Relaxed structures from a DFT study of Ta on Al's site in Al7BN8 (Cm)

They can include metastable forms and reference structures, such as a clean host or a free molecule. Learned potentials proposed many of the starting structures, and made any amorphous part.

A periodic cell (Al104B15N120Ta, charge +2), relaxed in r2SCAN:
240
Lattice="9.7746 -9.1373 5.2844 -9.7746 -9.1373 -5.2844 4.8652 -9.1373 -10.5552" pbc="T T T"
N -1.672 -16.46 -13.229
Al 0.067 -22.861 -13.138
Al 0.071 -19.785 -13.114
Al -4.815 -16.753 -13.077
Al 0.072 -13.653 -13.128
N -1.892 -19.696 -13.018
N 0.803 -21.32 -12.288
N 0.628 -18.243 -12.294
N -4.219 -15.224 -12.273
N 0.851 -15.169 -12.279
Al -2.385 -15.07 -12.238
B -2.577 -18.686 -12.051
N 2.967 -21.325 -10.675
N -1.945 -18.348 -10.696
N 2.974 -15.219 -10.674
N -1.913 -12.169 -10.676
Al -0.015 -18.284 -10.572
Al -4.898 -15.221 -10.55
Al -0.015 -12.17 -10.555
N 3.13 -24.372 -10.53
Al 0.118 -21.331 -10.529
N 3.115 -18.273 -10.539
N -1.756 -15.222 -10.531
Al 0.124 -15.215 -10.533
N 3.13 -12.172 -10.53
N 0.583 -16.783 -9.655
Al 2.477 -16.781 -9.652
Al -2.412 -16.719 -9.66
N 5.506 -25.907 -9.621
Al 2.48 -22.876 -9.64
N 5.506 -22.814 -9.632
N 0.596 -19.773 -9.646
Al 2.482 -19.764 -9.646
N 5.487 -19.817 -9.638
N -4.285 -16.732 -9.648
N 5.486 -16.724 -9.636
N -4.276 -13.727 -9.64
Al -2.394 -13.724 -9.632
N 0.603 -13.67 -9.637
Al 2.484 -13.665 -9.644
N 5.489 -13.73 -9.633
N 0.601 -10.675 -9.636
Al 2.471 -10.691 -9.645
N 5.495 -10.629 -9.628
Al 4.944 -22.843 -7.852
Al 0.075 -19.808 -7.858
Al 4.946 -19.777 -7.859
Al 9.836 -19.786 -7.852
Al 4.943 -16.767 -7.862
Al 0.06 -16.743 -7.868
Al 9.834 -16.734 -7.854
Al -4.817 -13.692 -7.861
Al 0.066 -13.717 -7.86
Al 4.939 -13.716 -7.859
Al -4.808 -10.681 -7.878
Al 4.909 -10.721 -7.864
Al 0.064 -10.648 -7.86
N 3.037 -22.973 -7.8
N 7.924 -22.608 -7.783
N 7.918 -19.887 -7.8
N 3.029 -19.671 -7.807
N 3.025 -16.879 -7.81
N -1.855 -16.635 -7.822
N 7.916 -16.62 -7.797
N 7.924 -13.851 -7.803
N -1.851 -13.828 -7.798
N 3.026 -13.582 -7.8
N -6.725 -10.793 -7.819
N 3.02 -10.789 -7.803
N -1.852 -10.53 -7.803
N 3.061 -7.511 -7.798
N 0.66 -21.321 -6.998
Al 2.499 -21.317 -6.985
N 5.699 -21.308 -7.018
B 7.342 -21.273 -7.002
N 10.432 -21.289 -6.982
N 0.817 -18.273 -7.023
B 2.445 -18.273 -7.009
N 5.535 -18.27 -6.995
Al 7.374 -18.259 -6.978
N 10.594 -18.261 -7.007
B 7.333 -15.252 -7
N -4.066 -15.227 -7.023
B -2.439 -15.225 -7.006
N 0.649 -15.233 -7.004
Al 2.488 -15.235 -6.992
N 5.701 -15.237 -7.017
N 10.425 -15.228 -6.984
Al 7.365 -12.273 -6.952
B -7.318 -12.194 -7.014
N -4.229 -12.18 -6.994
Al -2.388 -12.181 -6.983
N 0.812 -12.184 -7.017
B 2.436 -12.193 -6.998
N 5.531 -12.204 -6.991
N 5.721 -9.21 -6.977
N -4.061 -9.14 -7.046
B -2.424 -9.144 -7.024
N 0.649 -9.138 -6.993
Al 2.483 -9.147 -6.979
N 2.978 -18.274 -5.408
N 12.748 -18.268 -5.385
N -1.908 -15.232 -5.41
N 7.861 -15.238 -5.397
N -6.784 -12.193 -5.394
N 2.969 -12.181 -5.406
N -1.925 -9.146 -5.401
N 2.979 -6.091 -5.4
N 3.139 -21.322 -5.262
Al 5.016 -21.315 -5.26
Al 0.13 -18.272 -5.265
Al 4.877 -18.275 -5.283
N 8.018 -18.269 -5.255
Al 9.891 -18.268 -5.254
Al -0.011 -15.232 -5.289
N 3.133 -15.229 -5.267
Al 5.01 -15.233 -5.264
Al 9.759 -15.233 -5.272
Al -4.884 -12.197 -5.28
N -1.756 -12.186 -5.257
Al 0.119 -12.184 -5.262
Al 4.864 -12.196 -5.273
N -6.574 -9.209 -5.284
Al -4.643 -9.167 -5.283
Al -0.015 -9.141 -5.279
N 3.118 -9.141 -5.254
Al 0.132 -6.085 -5.26
N 8.013 -12.206 -5.241
Al 4.975 -9.153 -5.207
N 0.619 -19.817 -4.361
Al 2.498 -19.831 -4.385
N 5.499 -19.769 -4.363
Al 7.378 -19.758 -4.367
Al -2.389 -16.782 -4.373
N 5.495 -16.778 -4.362
Al 7.376 -16.787 -4.366
N 0.618 -16.725 -4.363
Al 2.496 -16.721 -4.389
Al 12.254 -16.722 -4.352
N -4.268 -13.685 -4.36
Al -2.389 -13.681 -4.374
N 0.604 -13.734 -4.368
Al 2.481 -13.737 -4.395
N 5.497 -13.686 -4.363
Al 7.377 -13.699 -4.353
N 10.381 -13.738 -4.351
Al -7.281 -10.692 -4.35
Al -2.381 -10.708 -4.353
N 0.599 -10.637 -4.358
Al 2.477 -10.633 -4.364
Ta -7.171 -7.569 -4.413
N -4.269 -7.579 -4.407
Al -2.359 -7.578 -4.384
N 0.598 -7.639 -4.362
Al 2.481 -7.645 -4.365
N 0.615 -4.538 -4.361
Al 2.495 -4.531 -4.367
N 10.384 -16.725 -4.348
Al 7.366 -10.754 -4.305
N -4.279 -10.699 -4.34
N 5.49 -10.703 -4.344
Al 0.078 -16.759 -2.593
Al 9.842 -16.764 -2.574
Al 4.97 -16.735 -2.592
N 3.033 -13.825 -2.553
Al 0.065 -13.68 -2.595
Al 4.962 -13.706 -2.593
Al 9.849 -13.695 -2.573
Al 0.072 -10.666 -2.577
Al 4.947 -10.648 -2.565
Al 0.07 -7.599 -2.58
Al 4.956 -7.623 -2.575
Al -4.677 -7.538 -2.592
Al 0.087 -4.575 -2.581
N -1.832 -16.872 -2.525
N 7.926 -16.88 -2.519
N 3.045 -16.617 -2.524
N -1.846 -13.58 -2.522
N 7.932 -13.581 -2.516
N -1.849 -10.786 -2.514
N 7.93 -10.792 -2.5
N 3.034 -10.532 -2.527
N 3.038 -7.737 -2.528
N -1.858 -7.482 -2.531
N -1.825 -4.674 -2.517
N 3.038 -4.437 -2.518
Al 2.515 -18.298 -1.765
B 2.457 -15.177 -1.821
N 0.682 -18.264 -1.706
Al -2.38 -15.231 -1.709
N 0.837 -15.218 -1.747
N 5.559 -15.219 -1.739
Al 7.402 -15.226 -1.712
N 10.603 -15.233 -1.732
B 12.228 -15.219 -1.701
B -2.426 -12.187 -1.715
N 0.66 -12.182 -1.716
Al 2.498 -12.171 -1.711
N 5.71 -12.184 -1.734
B 7.346 -12.184 -1.705
Al -2.379 -9.133 -1.707
N 0.821 -9.132 -1.738
B 2.454 -9.128 -1.721
N 5.545 -9.136 -1.715
Al 7.386 -9.134 -1.699
N 0.661 -6.089 -1.717
Al 2.502 -6.093 -1.704
B -2.408 -6.046 -1.704
Al -2.37 -3.025 -1.703
N 0.834 -3.038 -1.736
N 3.034 -15.119 -0.199
N 7.873 -12.176 -0.115
N 2.987 -9.123 -0.128
Al 0.111 -15.178 -0.006
Al 4.98 -15.171 -0.02
N 8.022 -15.216 0.021
Al 0.001 -12.169 -0.001
Al 5.032 -12.157 0.023
Al 9.774 -12.177 0.002
N 3.153 -12.146 0.01
Al 0.131 -9.131 0.02
Al 4.887 -9.127 0.003
N 8.03 -9.131 0.023
Al 0.005 -6.092 0.001
N 3.145 -6.093 0.018
Al 5.021 -6.093 0.022
Al 0.136 -3.055 0.017
Al -0.021 -0.032 -0.018
N 5.519 -13.702 0.935
Al 7.41 -13.72 0.925
Al 2.514 -13.578 0.942
Al 2.504 -10.658 0.91
N 5.512 -10.619 0.926
Al 7.392 -10.616 0.916
Al 2.501 -7.579 0.911
N 5.507 -7.635 0.925
Al 2.503 -4.618 0.913
Al 9.857 -10.646 2.697
N 7.945 -10.518 2.762
B 7.351 -9.127 3.552

A periodic cell (Al104B15N120Ta), relaxed in r2SCAN:
240
Lattice="9.7746 -9.1373 5.2844 -9.7746 -9.1373 -5.2844 4.8652 -9.1373 -10.5552" pbc="T T T"
Al 0.059 -22.852 -13.14
Al 0.06 -19.791 -13.132
N -1.859 -19.726 -13.078
Al -4.85 -16.734 -13.079
Al 0.047 -16.729 -13.111
Al 0.022 -13.685 -13.138
N -1.871 -17.048 -12.898
Al -2.334 -15.181 -12.366
N 0.811 -21.322 -12.291
N 0.639 -18.269 -12.277
N -4.206 -15.219 -12.287
N 0.811 -15.209 -12.286
B -2.45 -18.346 -12.217
N 2.98 -21.321 -10.679
N 2.968 -15.219 -10.68
N -1.929 -18.325 -10.633
Al -0.026 -18.282 -10.557
Al -4.878 -15.218 -10.568
N -1.763 -15.218 -10.576
Al -0.023 -12.166 -10.561
N -1.918 -12.142 -10.646
N 3.125 -24.36 -10.541
Al 0.115 -21.322 -10.535
N 3.124 -18.27 -10.54
Al 0.108 -15.218 -10.537
N 3.13 -12.167 -10.539
Al 2.489 -19.764 -9.651
Al 2.478 -16.779 -9.657
N -4.282 -16.725 -9.65
Al -2.399 -16.716 -9.676
Al -2.396 -13.727 -9.67
Al 2.48 -13.661 -9.655
N 5.472 -25.873 -9.616
Al 2.487 -22.867 -9.642
N 5.515 -22.814 -9.632
N 0.608 -19.776 -9.64
N 5.487 -19.814 -9.634
N 0.595 -16.775 -9.649
N 5.486 -16.717 -9.641
N -4.28 -13.719 -9.646
N 0.601 -13.667 -9.645
N 5.488 -13.719 -9.64
N 0.605 -10.669 -9.642
Al 2.478 -10.682 -9.65
N 5.502 -10.612 -9.635
Al 4.97 -22.836 -7.854
Al 0.066 -19.81 -7.863
Al 4.948 -19.769 -7.856
Al 9.828 -19.796 -7.855
Al 4.942 -16.753 -7.865
Al 0.058 -16.737 -7.872
Al 9.831 -16.733 -7.858
Al -4.816 -13.688 -7.87
Al 0.059 -13.709 -7.871
Al 4.942 -13.693 -7.864
Al -4.819 -10.665 -7.871
Al 4.939 -10.678 -7.853
Al 0.062 -10.637 -7.866
N 3.041 -22.964 -7.8
N 7.918 -19.864 -7.794
N 3.029 -19.665 -7.807
N 3.026 -16.872 -7.816
N -1.858 -16.62 -7.818
N 7.915 -16.61 -7.8
N -1.857 -13.825 -7.814
N 7.916 -13.84 -7.801
N 3.026 -13.573 -7.813
N -6.736 -10.782 -7.812
N 3.025 -10.779 -7.81
N -1.854 -10.515 -7.8
N 3.028 -7.49 -7.799
N 7.902 -22.548 -7.71
N 0.657 -21.317 -6.995
Al 2.5 -21.314 -6.985
N 5.688 -21.287 -7.005
B 7.342 -21.271 -6.978
N 10.421 -21.308 -6.992
N 0.811 -18.271 -7.027
B 2.445 -18.275 -7.013
N 5.533 -18.255 -6.996
N 10.589 -18.263 -7.01
Al 7.374 -18.247 -6.979
N -4.071 -15.223 -7.028
B -2.44 -15.225 -7.017
N 0.647 -15.224 -7.011
Al 2.487 -15.225 -7.006
N 5.699 -15.222 -7.024
B 7.334 -15.227 -7.008
N 10.422 -15.225 -6.991
B -7.318 -12.182 -7.012
N -4.232 -12.174 -7.004
Al -2.391 -12.175 -6.997
N 0.809 -12.174 -7.028
B 2.441 -12.175 -7.01
N 5.531 -12.188 -6.996
Al 7.373 -12.211 -6.974
N 5.674 -9.161 -6.996
N -4.058 -9.127 -7.043
B -2.432 -9.128 -7.017
N 0.645 -9.129 -6.992
Al 2.486 -9.14 -6.978
N 2.974 -18.273 -5.421
N 12.75 -18.259 -5.391
N -1.914 -15.226 -5.412
N 7.862 -15.224 -5.4
N -6.786 -12.181 -5.412
N 2.966 -12.173 -5.421
N -1.929 -9.126 -5.395
N 2.987 -6.086 -5.405
N 3.13 -21.313 -5.256
Al 5.008 -21.304 -5.257
Al 0.12 -18.271 -5.272
Al 4.873 -18.261 -5.284
N 8.014 -18.255 -5.252
Al 9.888 -18.262 -5.256
Al -0.017 -15.225 -5.297
N 3.127 -15.224 -5.284
Al 5.005 -15.223 -5.269
Al 9.76 -15.222 -5.276
Al -4.885 -12.185 -5.287
N -1.757 -12.179 -5.269
Al 0.118 -12.174 -5.273
Al 4.866 -12.186 -5.281
N -6.557 -9.16 -5.291
Al -4.677 -9.159 -5.283
Al -0.019 -9.127 -5.276
N 3.12 -9.137 -5.252
Al 0.115 -6.083 -5.255
N 8.012 -12.195 -5.249
Al 4.996 -9.148 -5.239
N 0.612 -19.812 -4.36
Al 2.493 -19.821 -4.378
N 5.486 -19.753 -4.357
Al 7.369 -19.741 -4.357
Al -2.396 -16.781 -4.38
N 5.497 -16.764 -4.366
Al 7.375 -16.769 -4.365
N 0.605 -16.723 -4.379
Al 2.486 -16.721 -4.408
N 10.38 -16.717 -4.352
Al 12.255 -16.708 -4.36
N -4.276 -13.68 -4.366
Al -2.395 -13.672 -4.38
N 0.6 -13.725 -4.384
Al 2.48 -13.727 -4.41
N 5.493 -13.681 -4.364
Al 7.372 -13.681 -4.362
N 10.382 -13.73 -4.351
Al -7.258 -10.654 -4.364
N -4.263 -10.697 -4.356
Al -2.382 -10.696 -4.362
N 0.598 -10.63 -4.362
Al 2.482 -10.628 -4.364
N -4.322 -7.595 -4.364
Al -2.41 -7.57 -4.361
N 0.606 -7.631 -4.36
Al 2.491 -7.639 -4.369
N 0.612 -4.537 -4.359
Al 2.495 -4.531 -4.371
N 5.48 -10.698 -4.348
Al 7.362 -10.72 -4.339
Ta -7.197 -7.532 -4.284
Al 0.067 -16.756 -2.603
Al 9.841 -16.753 -2.574
Al 4.953 -16.728 -2.593
N 3.035 -16.641 -2.582
N 3.026 -13.814 -2.592
Al 0.063 -13.679 -2.608
Al 4.947 -13.714 -2.589
Al 9.839 -13.689 -2.574
Al 0.075 -10.668 -2.578
Al 4.945 -10.65 -2.572
Al 0.069 -7.596 -2.581
Al 4.958 -7.622 -2.586
Al 0.074 -4.572 -2.581
N -1.844 -16.873 -2.533
N 7.924 -16.865 -2.518
N -1.85 -13.574 -2.535
N 7.921 -13.582 -2.517
N -1.843 -10.783 -2.522
N 7.921 -10.796 -2.508
N 3.029 -10.539 -2.516
N 3.039 -7.735 -2.526
N -1.854 -7.482 -2.526
N -1.841 -4.683 -2.522
N 3.039 -4.436 -2.524
N 0.8 -15.219 -1.78
B 2.45 -15.205 -1.824
N 0.673 -18.256 -1.711
Al 2.513 -18.27 -1.742
Al -2.38 -15.223 -1.716
N 5.533 -15.223 -1.709
Al 7.375 -15.221 -1.697
N 10.591 -15.22 -1.727
B 12.223 -15.214 -1.707
B -2.425 -12.183 -1.72
N 0.659 -12.185 -1.722
Al 2.5 -12.199 -1.694
N 5.702 -12.184 -1.735
B 7.337 -12.18 -1.712
Al -2.385 -9.134 -1.707
N 0.821 -9.131 -1.741
B 2.453 -9.139 -1.719
N 5.541 -9.135 -1.72
Al 7.382 -9.134 -1.711
B -2.428 -6.075 -1.717
N 0.66 -6.084 -1.719
Al 2.502 -6.089 -1.708
Al -2.383 -3.034 -1.709
N 0.827 -3.034 -1.74
N 2.971 -15.168 -0.347
N 7.869 -12.178 -0.115
N 2.982 -9.138 -0.125
Al 0.122 -15.168 -0.015
Al 4.87 -15.191 0.017
N 8.007 -15.222 0.032
Al 0.023 -12.179 0.005
N 3.136 -12.206 0.038
Al 5.007 -12.171 0.023
Al 9.768 -12.176 0.005
Al 0.137 -9.131 0.019
Al 4.88 -9.133 -0.002
N 8.019 -9.133 0.016
Al 0.002 -6.083 -0.002
N 3.139 -6.089 0.017
Al 5.016 -6.09 0.015
Al 0.139 -3.034 0.018
N 5.5 -13.708 0.927
Al 7.378 -13.724 0.921
Al 2.505 -10.7 0.92
N 5.503 -10.625 0.92
Al 7.382 -10.621 0.911
Al 2.502 -7.582 0.909
N 5.499 -7.635 0.918
Al 2.503 -4.602 0.911
Al 2.567 -13.741 0.987
Al 9.852 -10.637 2.701
N 7.938 -10.521 2.758
B 7.347 -9.125 3.551
Al 9.767 -9.141 5.274

A periodic cell (Al104B15N120Ta, charge -2), relaxed in r2SCAN:
240
Lattice="9.7746 -9.1373 5.2844 -9.7746 -9.1373 -5.2844 4.8652 -9.1373 -10.5552" pbc="T T T"
Al -0.039 -13.734 -13.172
Al 0.063 -22.854 -13.146
Al 0.052 -19.778 -13.147
N -1.859 -19.748 -13.088
Al -4.791 -16.71 -13.141
Al 0.053 -16.692 -13.109
N -1.809 -17.099 -12.869
Al -2.391 -15.155 -12.493
N 0.809 -21.319 -12.306
N 0.655 -18.267 -12.284
N -4.26 -15.201 -12.254
N 0.858 -15.202 -12.279
B -2.436 -18.345 -12.228
N 2.964 -21.308 -10.7
N 2.986 -15.225 -10.678
N 3.14 -24.365 -10.553
N -1.927 -18.337 -10.617
Al -0.03 -18.279 -10.574
Al -4.896 -15.22 -10.562
N -1.779 -15.215 -10.631
Al 0.088 -15.216 -10.563
Al -0.03 -12.174 -10.577
N 3.121 -12.184 -10.551
N -1.925 -12.125 -10.626
Al 0.123 -21.322 -10.545
N 3.127 -18.266 -10.548
Al 2.515 -22.874 -9.658
Al 2.485 -19.76 -9.664
N 0.59 -16.77 -9.66
Al 2.473 -16.776 -9.668
Al -2.399 -16.706 -9.711
Al -2.403 -13.734 -9.702
N 0.596 -13.675 -9.652
Al 2.475 -13.672 -9.664
Al 2.491 -10.687 -9.665
N 5.479 -25.924 -9.637
N 5.442 -22.784 -9.633
N 0.606 -19.772 -9.648
N 5.48 -19.81 -9.639
N -4.284 -16.727 -9.65
N 5.493 -16.725 -9.644
N -4.287 -13.717 -9.644
N 5.49 -13.733 -9.645
N 0.611 -10.678 -9.65
N 5.481 -10.65 -9.642
Al 4.957 -22.834 -7.85
Al 0.065 -19.811 -7.873
Al 4.942 -19.764 -7.861
Al 9.821 -19.812 -7.86
Al 4.941 -16.752 -7.871
Al 0.053 -16.735 -7.885
Al 9.837 -16.741 -7.86
Al -4.818 -13.691 -7.873
Al 0.054 -13.713 -7.881
Al 4.943 -13.694 -7.87
Al -4.832 -10.665 -7.87
Al 4.951 -10.673 -7.862
Al 0.069 -10.641 -7.875
N 3.025 -22.967 -7.802
N 7.913 -19.832 -7.795
N 3.021 -19.662 -7.818
N 3.023 -16.871 -7.826
N -1.862 -16.618 -7.833
N 7.918 -16.606 -7.803
N -1.862 -13.833 -7.828
N 7.918 -13.849 -7.806
N 3.027 -13.577 -7.822
N -6.743 -10.807 -7.84
N 3.029 -10.785 -7.815
N -1.848 -10.52 -7.799
N 3.039 -7.488 -7.799
N 7.872 -22.467 -7.678
N 0.659 -21.317 -7.007
Al 2.501 -21.319 -6.997
N 5.665 -21.265 -6.996
N 10.407 -21.333 -7.008
B 7.331 -21.247 -6.971
N 0.805 -18.27 -7.036
B 2.442 -18.277 -7.022
N 10.588 -18.273 -7.018
N 5.529 -18.248 -6.997
Al 7.373 -18.236 -6.978
N -4.072 -15.228 -7.031
B -2.44 -15.227 -7.028
N 0.644 -15.225 -7.017
Al 2.485 -15.225 -7.013
N 5.7 -15.223 -7.027
B 7.342 -15.227 -7.014
N 10.428 -15.228 -7
B -7.319 -12.189 -7.019
N -4.234 -12.178 -7.007
Al -2.392 -12.181 -7.007
N 0.81 -12.179 -7.034
B 2.446 -12.172 -7.019
N 5.533 -12.193 -6.998
Al 7.377 -12.215 -6.981
N 5.686 -9.161 -7
N -4.055 -9.135 -7.039
B -2.432 -9.136 -7.01
N 0.66 -9.137 -7
Al 2.506 -9.134 -6.988
N 2.969 -18.278 -5.434
N 12.757 -18.276 -5.412
N -1.914 -15.228 -5.419
N 7.873 -15.227 -5.404
N -6.791 -12.212 -5.421
N 2.971 -12.176 -5.431
N -1.908 -9.134 -5.406
N 2.97 -6.093 -5.396
N 3.122 -21.321 -5.266
Al 5.002 -21.303 -5.256
Al 0.116 -18.273 -5.277
Al 4.871 -18.26 -5.284
N 8.017 -18.252 -5.25
Al 9.897 -18.268 -5.26
Al -0.017 -15.227 -5.3
N 3.128 -15.227 -5.294
Al 5.008 -15.226 -5.27
Al 9.776 -15.228 -5.28
Al -4.896 -12.187 -5.29
N -1.756 -12.182 -5.278
Al 0.119 -12.179 -5.277
Al 4.871 -12.19 -5.285
N 8.017 -12.2 -5.252
N -6.624 -9.243 -5.344
Al -4.767 -9.176 -5.294
Al -9.741 -9.137 -5.293
Al -0.008 -9.135 -5.286
N 3.127 -9.145 -5.253
Al 5.006 -9.145 -5.255
Al 0.124 -6.095 -5.262
N 0.608 -19.817 -4.375
Al 2.488 -19.83 -4.387
N 5.482 -19.75 -4.355
Al -2.393 -16.784 -4.382
N 5.502 -16.765 -4.367
Al 7.38 -16.768 -4.364
N 0.603 -16.723 -4.386
Al 2.485 -16.725 -4.412
N 10.399 -16.724 -4.361
Al 12.292 -16.717 -4.369
N -4.273 -13.686 -4.373
Al -2.392 -13.672 -4.383
N 0.6 -13.729 -4.386
Al 2.481 -13.727 -4.418
N 5.503 -13.684 -4.37
Al 7.381 -13.685 -4.364
N 10.396 -13.731 -4.363
N -4.262 -10.701 -4.368
Al -2.389 -10.693 -4.377
N 5.478 -10.701 -4.351
Al -7.281 -10.649 -4.386
N 0.61 -10.637 -4.37
Al 2.492 -10.636 -4.364
N -4.326 -7.623 -4.386
Al -2.424 -7.587 -4.377
N 0.615 -7.642 -4.365
Al 2.496 -7.648 -4.372
N 0.611 -4.542 -4.369
Al 2.494 -4.539 -4.377
Al 7.367 -19.735 -4.35
Al 7.363 -10.725 -4.34
Ta -6.99 -7.406 -4.215
Al 0.076 -16.755 -2.596
Al 9.855 -16.762 -2.585
N 3.042 -16.66 -2.606
Al 4.955 -16.731 -2.584
N 3.04 -13.801 -2.62
Al 0.073 -13.695 -2.595
Al 4.955 -13.72 -2.59
Al 9.854 -13.695 -2.586
Al 0.079 -10.677 -2.588
Al 4.946 -10.659 -2.573
Al 0.07 -7.605 -2.592
Al 4.962 -7.629 -2.591
Al 0.083 -4.581 -2.587
N -1.844 -16.876 -2.543
N 7.938 -16.871 -2.524
N -1.846 -13.577 -2.542
N 7.936 -13.582 -2.522
N -1.837 -10.783 -2.538
N 7.921 -10.797 -2.511
N 3.032 -10.55 -2.511
N 3.045 -7.747 -2.529
N -1.844 -7.49 -2.541
N -1.818 -4.689 -2.526
N 3.039 -4.455 -2.533
N 0.818 -15.223 -1.77
B 2.481 -15.207 -1.818
N 0.655 -18.275 -1.743
Al 2.493 -18.286 -1.742
Al -2.367 -15.227 -1.716
N 5.565 -15.223 -1.723
Al 7.394 -15.226 -1.705
N 10.59 -15.229 -1.735
B 12.23 -15.228 -1.719
B -2.428 -12.178 -1.73
N 0.66 -12.186 -1.727
Al 2.503 -12.223 -1.677
N 5.706 -12.187 -1.733
B 7.342 -12.183 -1.709
B 2.456 -9.153 -1.72
Al -2.38 -9.135 -1.719
N 0.823 -9.139 -1.747
N 5.542 -9.14 -1.723
Al 7.382 -9.133 -1.723
B -2.42 -6.072 -1.719
N 0.667 -6.097 -1.726
Al 2.507 -6.102 -1.714
Al -2.4 -3.053 -1.721
N 0.826 -3.046 -1.75
N 3.065 -15.154 -0.415
N 7.885 -12.179 -0.127
N 2.98 -9.155 -0.128
Al 0.178 -15.218 0.04
Al 4.899 -15.164 0.026
N 8.018 -15.234 0.029
Al 0.007 -12.175 -0.005
Al 4.989 -12.189 0.03
Al 9.774 -12.18 -0.008
Al 0.139 -9.135 0.013
Al 4.877 -9.144 -0.006
N 8.015 -9.136 0.007
Al 0.009 -6.092 -0.007
N 3.141 -6.106 0.013
Al 5.017 -6.096 0.011
Al 0.131 -3.05 0.007
N 3.118 -12.25 0.061
N 5.554 -13.688 0.924
Al 7.401 -13.726 0.92
Al 2.499 -10.732 0.925
N 5.498 -10.632 0.912
Al 7.377 -10.631 0.901
Al 2.506 -7.597 0.906
N 5.499 -7.642 0.912
Al 2.505 -4.613 0.903
Al 2.499 -13.847 1.054
Al 9.842 -10.649 2.69
N 7.928 -10.539 2.744
B 7.351 -9.139 3.554
